Relaxed point defects in PdS (P42/m)

Each is one defect in a periodic cell, named by the atoms that it adds and removes. Nearby atoms may have rearranged, and its site needn't be the most stable one. Unless it was free, the lattice is the bulk crystal's, which may come from another functional.

One interstitial Li atom (LiPd72S72, charge +1), relaxed in r2SCAN:
145
Lattice="6.4741 -12.9482 0 12.9482 0 -6.6358 0 6.4741 13.2716" pbc="T T T"
S 14.193 -4.484 -5.115
S 11.687 -1.995 -5.101
S 17.413 -11.697 -4.81
S 14.939 -7.725 -4.834
Pd 12.916 -0.01 -4.808
Pd 17.751 -9.913 -3.311
Pd 14.62 -9.51 -3.321
Pd 9.717 -6.47 -3.32
Pd 16.184 -6.476 -3.32
Pd 11.277 -3.446 -3.309
Pd 14.623 -3.066 -3.279
Pd 8.144 -3.031 -3.315
Pd 9.704 0.002 -3.302
S 10.96 -11.69 -1.815
S 8.468 -7.716 -1.806
S 14.943 -7.728 -1.803
S 10.959 -5.231 -1.799
S 8.464 -1.252 -1.789
S 10.959 1.25 -1.793
Pd 12.949 -6.483 -1.657
Pd 6.474 -6.474 -1.648
Pd 6.476 0.003 -1.649
Pd 12.955 -0.001 -1.648
S 14.201 -10.954 -1.513
S 11.696 -8.47 -1.519
S 18.176 -8.46 -1.517
S 7.729 -4.485 -1.517
S 14.195 -4.498 -1.494
S 5.237 -1.999 -1.514
S 11.698 -1.995 -1.506
Pd 9.544 -11.165 -0.004
Pd 6.463 -9.708 -0.001
Pd 12.948 -9.711 0
Pd 9.918 -8.118 -0.001
Pd 16.392 -8.138 -0.003
Pd 3.026 -4.819 0
Pd 9.511 -4.813 -0.002
Pd 15.987 -4.818 0
Pd 6.486 -3.245 0.002
Pd 12.949 -3.241 0.009
Pd 3.459 -1.724 0.001
Pd 9.917 -1.66 0.009
Li 1.523 -0.031 0.001
Pd 9.509 1.66 0.004
S 7.715 -10.932 1.543
S 5.221 -8.466 1.517
S 11.699 -8.464 1.514
S 18.172 -8.471 1.512
S 7.73 -4.486 1.518
S 14.207 -4.483 1.522
S 5.238 -2 1.515
S 11.696 -1.998 1.52
S 7.727 1.993 1.516
Pd 6.473 0.005 1.65
Pd 6.471 -6.472 1.665
Pd 12.95 -6.472 1.656
Pd 12.943 -0.009 1.651
S 8.468 -7.713 1.804
S 14.939 -7.729 1.795
S 4.477 -5.225 1.799
S 10.96 -5.222 1.797
S 17.436 -5.227 1.793
S 14.943 -1.252 1.812
S 8.465 -1.244 1.804
S 10.956 1.242 1.802
S 4.484 1.26 1.809
S 2.015 -1.297 1.878
Pd 11.283 -9.91 3.321
Pd 8.15 -9.488 3.331
Pd 9.717 -6.467 3.315
Pd 16.181 -6.476 3.306
Pd 4.806 -3.443 3.317
Pd 11.282 -3.443 3.318
Pd 8.144 -3.029 3.316
Pd 14.625 -3.033 3.326
Pd 3.25 0 3.341
Pd 9.712 -0.002 3.32
Pd 11.277 3.027 3.314
Pd 8.148 3.441 3.317
S 8.475 -7.71 4.836
S 14.944 -7.721 4.832
S 4.483 -5.227 4.829
S 10.963 -5.225 4.831
S 17.415 -5.223 4.81
S 8.467 -1.248 4.835
S 14.943 -1.249 4.84
S 10.958 1.247 4.834
S 4.491 1.261 4.841
S 2 -1.257 4.861
Pd 6.48 -6.469 4.983
Pd 12.956 -6.474 4.98
Pd 6.478 0.002 4.979
Pd 12.949 -0.003 4.972
S 11.707 -8.463 5.118
S 7.725 -4.476 5.115
S 14.205 -4.482 5.125
S 5.224 -1.99 5.122
S 11.698 -1.994 5.118
S 1.257 1.997 5.122
S 7.732 1.993 5.12
S 14.19 1.99 5.122
S 11.686 4.481 5.107
Pd 9.925 -8.136 6.627
Pd 9.509 -4.809 6.624
Pd 15.988 -4.825 6.637
Pd 6.476 -3.236 6.634
Pd 12.951 -3.237 6.633
Pd 9.917 -1.658 6.633
Pd 16.389 -1.661 6.638
Pd 3.035 1.661 6.637
Pd 9.513 1.665 6.635
Pd 0 3.235 6.632
Pd 6.483 3.239 6.635
Pd 12.95 3.255 6.639
Pd 9.914 4.824 6.641
Pd 3.447 -1.662 6.651
S 7.731 -4.48 8.143
S 14.202 -4.484 8.147
S 11.699 -1.992 8.145
S 1.244 1.974 8.137
S 5.229 4.479 8.149
S 5.233 -1.99 8.153
S 7.731 1.997 8.152
Pd 6.479 -6.478 8.285
Pd 12.948 -6.474 8.291
Pd 6.477 0.007 8.295
Pd 12.946 -0.001 8.281
S 8.474 -7.735 8.415
S 10.96 -5.217 8.423
S 8.472 -1.235 8.429
S 4.482 1.25 8.44
S 10.96 1.252 8.436
S 8.465 5.23 8.446
Pd 9.725 -6.478 9.929
Pd 4.8 -3.439 9.946
Pd 11.282 -3.439 9.945
Pd 8.148 -3.014 9.935
Pd 1.671 3.406 9.922
Pd 3.237 0.001 9.959
Pd 4.809 3.032 9.955
Pd 6.445 -6.485 11.445
S 2.016 5.177 11.398
S 4.48 1.251 11.472
S 7.714 -4.456 11.724
S 5.218 -1.991 11.754
